Relaxed structures: P-43m Cu3TaS4(110) on Ia-3 Dy2O3(110)

2 cells of Cu3TaS4(110) on 1 of Dy2O3(110), with [1-1-1] along [1-1-1]; the film is strained by −3.0% and −3.0% in the plane and +2.4% along its normal. The learned potential PET-MAD placed the film on the substrate, for up to three pairs of terminations. DFT then relaxed up to 6 Å on each side of the interface, with the rest of the substrate held and the rest of the film rigid, and the same atoms of each slab alone.

The interface (30 Cu, 40 Dy, 60 O, 40 S and 10 Ta atoms), relaxed in r2SCAN+rVV10:
180
Lattice="9.1537 0 0 -3.0512 8.6302 0 0 0 51.84" pbc="T T F"
O 0.855 4.252 6.718
O 3.824 2.335 6.779
Dy 4.31 0.214 6.905
O 6.643 5.915 6.936
O 2.444 6.97 6.976
Dy 1.538 2.22 7.085
Dy 4.603 6.518 7.114
O 2.265 0.017 7.327
O -0.663 1.954 7.288
Dy -1.241 4.162 7.262
Dy 1.72 5.336 8.429
O 5.243 0.812 8.728
O 4.033 5.219 8.707
Dy -1.712 7.254 8.743
O 5.244 7.819 8.667
Dy 4.401 2.991 8.819
O 2.08 3.1 9.004
O 6.592 3.377 8.964
O -0.466 5.39 8.964
Dy 7.465 1.255 9.069
O -0.734 8.53 10.38
O 2.052 6.427 10.455
Dy 4.372 6.618 10.499
O -0.462 2.306 10.644
Dy 4.572 0 10.731
Dy -1.512 4.323 10.719
O 6.577 6.33 10.783
Dy 1.731 2.022 10.947
O 4.048 2.21 10.947
O 6.841 0.073 11.042
Dy -1.329 7.412 12.344
O 6.577 3.229 12.42
O 4.048 5.572 12.43
O -0.475 5.248 12.508
Dy 7.825 1.357 12.585
Dy 1.722 5.672 12.585
O 0.852 0.805 12.75
O 2.054 3.459 12.661
O 0.852 7.831 12.739
Dy 4.38 3.375 12.825
O 3.904 8.624 14.133
Dy 7.432 4.454 14.212
O -2.324 6.708 14.222
O 3.779 1.839 14.365
Dy 1.526 2.158 14.453
O -0.727 2.476 14.542
Dy 4.577 6.473 14.453
O 2.324 6.237 14.684
Dy 1.722 8.491 14.694
O 5.25 4.321 14.773
Dy 7.825 0.94 16.081
O 0.997 0.856 16.245
O 2.199 3.51 16.157
O -0.852 5.114 16.167
Dy 4.38 2.958 16.322
Dy -1.722 7.273 16.322
O 0.475 7.698 16.398
O 5.628 1.086 16.487
O 5.106 7.374 16.476
Dy 1.329 5.533 16.562
Dy 1.329 2.297 17.949
O 5.375 4.233 17.87
O 8.157 2.112 17.959
O 2.577 6.612 18.102
Dy 4.577 0 18.19
Dy -1.526 4.315 18.19
O 3.526 2.018 18.279
Dy 4.774 6.334 18.431
O -2.054 6.518 18.421
O 0.727 4.397 18.51
Dy 4.788 3.099 19.814
O 1.006 1.23 19.899
O 0.452 7.532 19.88
O 5.625 0.926 19.985
Dy 7.814 1.358 20.042
Dy 1.729 5.667 20.042
O 5.105 7.775 20.125
O 6.973 3.535 20.211
O 3.913 5.125 20.217
Dy -1.74 7.681 20.281
O 3.747 2.39 21.649
O 0.917 4.256 21.604
Dy 4.361 0.117 21.696
Dy 1.517 2.123 21.922
O 6.795 6.198 21.881
Dy 4.537 6.466 21.943
O 2.308 6.779 21.972
O 8.427 1.869 22.139
Dy -1.325 4.194 22.218
O -0.885 8.599 22.321
O 5.224 0.866 23.533
Dy 1.713 5.206 23.471
O 6.543 3.292 23.649
O 3.994 5.147 23.627
Dy 4.412 2.96 23.683
Dy -1.743 7.216 23.712
O 5.241 7.8 23.721
O -0.412 5.581 23.761
Dy 7.277 1.211 23.863
O 2.146 2.988 23.894
Cu 3.979 6.835 24.913
S 1.903 7.012 25.627
Cu 1.903 2.927 25.725
S -0.23 2.092 25.814
S 5.323 7.631 27.415
Ta 3.041 7.929 27.406
S 5.573 1.524 27.522
S -0.907 5.623 27.483
Ta 0.052 3.548 27.559
Cu 1.343 5.875 27.562
Cu 7.902 1.216 27.685
S 2.386 3.78 27.672
Cu 4.725 0.527 29.439
S 2.283 6.941 29.372
S 2.373 0.407 29.532
S -0.656 2.511 29.503
Cu 1.624 2.597 29.511
Cu -1.471 4.678 29.5
Cu 4.579 6.838 29.452
S 5.375 4.678 29.573
Ta 3.108 1.454 31.453
S 5.411 1.464 31.453
S 2.308 3.614 31.454
Cu 4.614 3.636 31.459
S -0.692 5.779 31.453
Ta 6.159 5.769 31.453
S 5.36 7.929 31.454
Cu -1.488 7.951 31.459
S 2.365 0.393 33.365
Cu 4.672 0.417 33.418
Cu 1.624 2.581 33.434
Cu -1.43 4.732 33.418
S 5.417 4.708 33.365
Cu 4.675 6.896 33.434
S -0.684 2.547 33.491
S 2.367 6.862 33.491
S 5.36 1.457 35.4
Cu 7.666 1.479 35.405
Ta 0.057 3.612 35.399
S 2.359 3.622 35.399
S -0.743 5.772 35.4
Cu 1.563 5.794 35.405
Ta 3.108 7.927 35.399
S 5.411 7.937 35.399
S -0.686 2.551 37.311
S 2.365 6.866 37.311
S 2.367 0.389 37.437
Cu 4.675 0.423 37.38
Cu 1.621 2.574 37.364
Cu -1.427 4.739 37.38
S 5.418 4.704 37.437
Cu 4.672 6.889 37.364
Ta 3.108 1.454 39.345
S 5.411 1.464 39.346
S 2.308 3.614 39.346
S -0.692 5.779 39.346
Ta 6.159 5.769 39.345
S 5.36 7.929 39.346
Cu 4.614 3.636 39.351
Cu -1.488 7.951 39.351
S 2.352 0.392 41.244
S 5.403 4.707 41.244
Cu 1.53 2.562 41.27
Cu 4.581 6.877 41.27
Cu 4.691 0.505 41.353
S -0.739 2.6 41.435
Cu -1.411 4.82 41.353
S 2.312 6.915 41.435
S 2.406 3.554 43.152
S 5.457 7.869 43.152
Cu 7.748 1.411 43.288
S 5.434 1.467 43.311
Cu 1.645 5.726 43.288
S -0.668 5.782 43.311
Ta 0.046 3.619 43.356
Ta 3.097 7.934 43.356
Cu 1.666 2.213 44.748
Cu 4.717 6.528 44.748
S -0.48 2.296 45.214
S 2.571 6.611 45.214

The strained slab of P-43m Cu3TaS4(110) alone (30 Cu, 40 S and 10 Ta atoms), relaxed in r2SCAN+rVV10:
80
Lattice="9.1537 0 0 -3.0512 8.6302 0 0 0 33.6" pbc="T T F"
S -0.489 2.313 6.982
S 2.561 6.631 6.981
Cu 1.67 2.248 7.414
Cu 4.721 6.57 7.409
S 5.407 1.45 8.882
Cu 7.726 1.404 8.9
Ta 0.035 3.604 8.855
Cu 1.623 5.72 8.898
S -0.696 5.765 8.879
Ta 3.086 7.919 8.856
S 2.394 3.548 9.044
S 5.445 7.862 9.045
Cu 4.674 0.467 10.844
S -0.755 2.572 10.777
Cu -1.429 4.783 10.843
S 2.296 6.886 10.777
Cu 1.516 2.551 10.925
Cu 4.567 6.865 10.925
S 2.335 0.38 10.955
S 5.387 4.695 10.955
Ta 3.098 1.444 12.854
S 5.4 1.454 12.854
S 2.298 3.604 12.855
Cu 4.604 3.626 12.86
S -0.702 5.769 12.854
Ta 6.149 5.759 12.854
Cu -1.498 7.941 12.86
S 5.349 7.919 12.855
S 2.355 0.383 14.766
Cu 4.662 0.407 14.819
Cu 1.613 2.571 14.834
Cu -1.441 4.722 14.819
S 5.406 4.698 14.766
Cu 4.665 6.886 14.834
S -0.695 2.537 14.892
S 2.356 6.852 14.892
S 5.349 1.447 16.801
Cu 7.655 1.469 16.806
Ta 0.046 3.602 16.8
S 2.349 3.612 16.8
S -0.753 5.762 16.801
Cu 1.553 5.784 16.806
Ta 3.098 7.917 16.8
S 5.4 7.927 16.8
S -0.696 2.541 18.712
S 2.355 6.856 18.712
S 2.356 0.379 18.838
Cu 4.665 0.413 18.78
Cu 1.611 2.564 18.765
Cu -1.438 4.729 18.78
S 5.408 4.694 18.838
Cu 4.662 6.879 18.765
Ta 3.098 1.444 20.746
S 5.4 1.454 20.746
S 2.298 3.604 20.747
S -0.702 5.769 20.746
Ta 6.149 5.759 20.746
S 5.349 7.919 20.747
Cu 4.604 3.626 20.752
Cu -1.498 7.941 20.752
S 2.342 0.382 22.645
S 5.393 4.697 22.645
Cu 1.519 2.552 22.671
Cu 4.57 6.867 22.671
Cu 4.681 0.495 22.754
S -0.75 2.59 22.836
Cu -1.421 4.81 22.754
S 2.302 6.905 22.836
S 2.396 3.544 24.553
S 5.447 7.859 24.553
Cu 7.737 1.401 24.689
S 5.424 1.457 24.712
Cu 1.635 5.716 24.689
S -0.679 5.772 24.712
Ta 0.035 3.609 24.757
Ta 3.086 7.924 24.757
Cu 1.655 2.203 26.149
Cu 4.707 6.518 26.149
S -0.491 2.286 26.615
S 2.561 6.601 26.615

The interface (30 Cu, 40 Dy, 60 O, 40 S and 10 Ta atoms), relaxed in r2SCAN+rVV10:
180
Lattice="9.1537 0 0 -3.0512 8.6302 0 0 0 51.84" pbc="T T F"
O 5.145 0.819 6.799
Dy 1.732 5.115 6.842
O 5.414 7.994 6.81
O 3.921 5.131 6.882
Dy 4.372 2.923 7.044
O -0.434 5.513 7.007
O 2.042 3.065 7.131
Dy -1.75 7.255 7.061
Dy 7.298 1.181 7.221
O 6.482 3.267 7.195
Dy 4.388 6.594 8.425
O -0.758 8.537 8.429
O 2.034 6.392 8.555
O -0.49 2.267 8.713
Dy -1.495 4.277 8.679
Dy 1.499 8.612 8.745
O 6.594 6.322 8.833
Dy 1.683 2.012 9.032
O 6.784 0.093 9.08
O 4.015 2.174 9.071
Dy -1.329 7.393 10.446
O 6.587 3.245 10.494
O 4.064 5.603 10.471
O -0.474 5.253 10.577
Dy 7.806 1.363 10.657
O 2.048 3.466 10.743
Dy 1.725 5.671 10.673
O 0.847 0.788 10.833
O 0.833 7.826 10.816
Dy 4.392 3.39 10.895
O 3.904 8.624 12.208
Dy 7.432 4.454 12.287
O -2.324 6.708 12.296
O 3.779 1.839 12.439
Dy 1.526 2.158 12.528
Dy 4.577 6.473 12.528
O -0.727 2.476 12.616
O 5.25 4.321 12.848
O 2.324 6.237 12.759
Dy 1.722 8.491 12.769
Dy 7.825 0.94 14.155
O 2.199 3.51 14.231
O -0.852 5.114 14.242
O 0.997 0.856 14.32
Dy 4.38 2.958 14.396
Dy -1.722 7.273 14.396
O 0.475 7.698 14.473
O 5.628 1.086 14.561
Dy 1.329 5.533 14.637
O 5.106 7.374 14.551
O 5.375 4.233 15.945
O 8.157 2.112 16.034
Dy 1.329 2.297 16.024
O 2.577 6.612 16.176
Dy 4.577 0 16.265
Dy -1.526 4.315 16.265
O 3.526 2.018 16.353
Dy 4.774 6.334 16.506
O -2.054 6.518 16.496
O 0.727 4.397 16.584
Dy 4.774 3.097 17.892
O 0.997 1.256 17.979
O 0.475 7.545 17.968
O 5.628 0.932 18.057
Dy 7.825 1.357 18.133
Dy 1.722 5.672 18.133
O 5.106 7.774 18.21
O 6.955 3.516 18.288
O 3.904 5.12 18.298
Dy -1.722 7.691 18.374
O 0.853 4.327 19.695
Dy 4.355 0.149 19.755
O 3.773 2.408 19.767
O 6.834 6.148 19.931
Dy 1.533 2.145 19.993
Dy 4.58 6.473 19.995
O 2.321 6.807 20.084
O 8.43 1.929 20.209
Dy -1.313 4.175 20.219
O -0.874 8.621 20.313
Dy 1.739 5.28 21.637
O 5.232 0.843 21.686
O 5.232 7.821 21.739
O 3.994 5.221 21.788
Dy 4.387 3.029 21.887
O 2.041 3.059 22.003
O 6.637 3.374 21.973
Dy -1.727 7.224 21.96
Dy 7.435 1.228 22.099
O -0.446 5.338 22.088
O -0.71 8.589 23.329
O 6.391 5.92 23.511
O 2.032 6.567 23.467
Dy 4.389 6.722 23.457
O -0.427 2.259 23.602
Dy -1.458 4.279 23.64
Dy 4.568 0.16 23.65
Dy 1.788 1.95 23.845
O 3.975 2.245 23.866
O 6.732 0.181 23.959
Cu 7.978 1.114 25.193
Cu 1.873 6.309 25.32
S 1.571 4.095 25.604
S 5.981 7.723 25.672
S 8.036 2.469 27.143
S 5.174 4.627 27.302
Ta 2.908 4.891 27.343
S 2.417 7.178 27.318
Ta 0.089 0.497 27.42
Cu 4.761 6.848 27.423
Cu 1.099 2.946 27.548
S 2.328 0.913 27.578
Cu 7.558 1.597 29.307
S 2.166 3.987 29.334
Cu 1.571 6.192 29.291
S 5.382 8.089 29.331
S 5.286 1.696 29.448
Cu 4.483 3.869 29.375
S -0.756 6.068 29.398
Cu -1.448 8.292 29.405
S 2.283 0.642 31.324
Cu 4.596 0.615 31.33
S -0.759 2.749 31.325
Ta 6.092 2.782 31.324
Cu -1.507 4.93 31.33
S 5.334 4.957 31.324
Ta -0.01 7.098 31.324
S 2.293 7.064 31.325
S 5.339 1.729 33.236
S -0.763 6.044 33.236
Cu 7.649 1.759 33.305
Cu 4.592 3.911 33.289
Cu 1.547 6.074 33.305
Cu -1.51 8.226 33.289
S 2.284 3.886 33.362
S 5.335 8.201 33.362
Ta -0.01 0.625 35.27
S 2.292 0.591 35.271
S -0.769 2.799 35.271
Cu 1.544 2.773 35.276
Ta 3.041 4.94 35.27
S 5.344 4.906 35.271
S 2.283 7.114 35.271
Cu 4.596 7.088 35.276
Cu 7.644 1.754 37.236
S 2.288 3.886 37.182
Cu 1.541 6.069 37.236
S 5.339 8.201 37.182
S 5.335 1.729 37.308
Cu 4.598 3.916 37.251
S -0.767 6.044 37.308
Cu -1.505 8.231 37.251
S 2.283 0.642 39.217
Cu 4.596 0.615 39.222
S -0.759 2.749 39.217
Ta 6.092 2.782 39.216
Cu -1.507 4.93 39.222
S 5.334 4.957 39.217
Ta -0.01 7.098 39.216
S 2.293 7.064 39.217
S 5.343 1.716 41.115
Cu 7.662 1.663 41.141
S -0.76 6.031 41.115
Cu 1.56 5.979 41.141
Cu 4.669 3.959 41.224
Cu -1.434 8.274 41.224
S 2.352 3.852 41.306
S 5.403 8.167 41.306
S -0.848 2.821 43.023
S 2.203 7.136 43.023
Ta 0 0.617 43.227
S 2.277 0.665 43.182
Cu 1.453 2.828 43.16
Ta 3.051 4.932 43.227
S 5.329 4.98 43.182
Cu 4.505 7.143 43.16
Cu 7.288 1.675 44.619
Cu 1.185 5.991 44.619
S 1.979 3.995 45.085
S 5.03 8.31 45.085
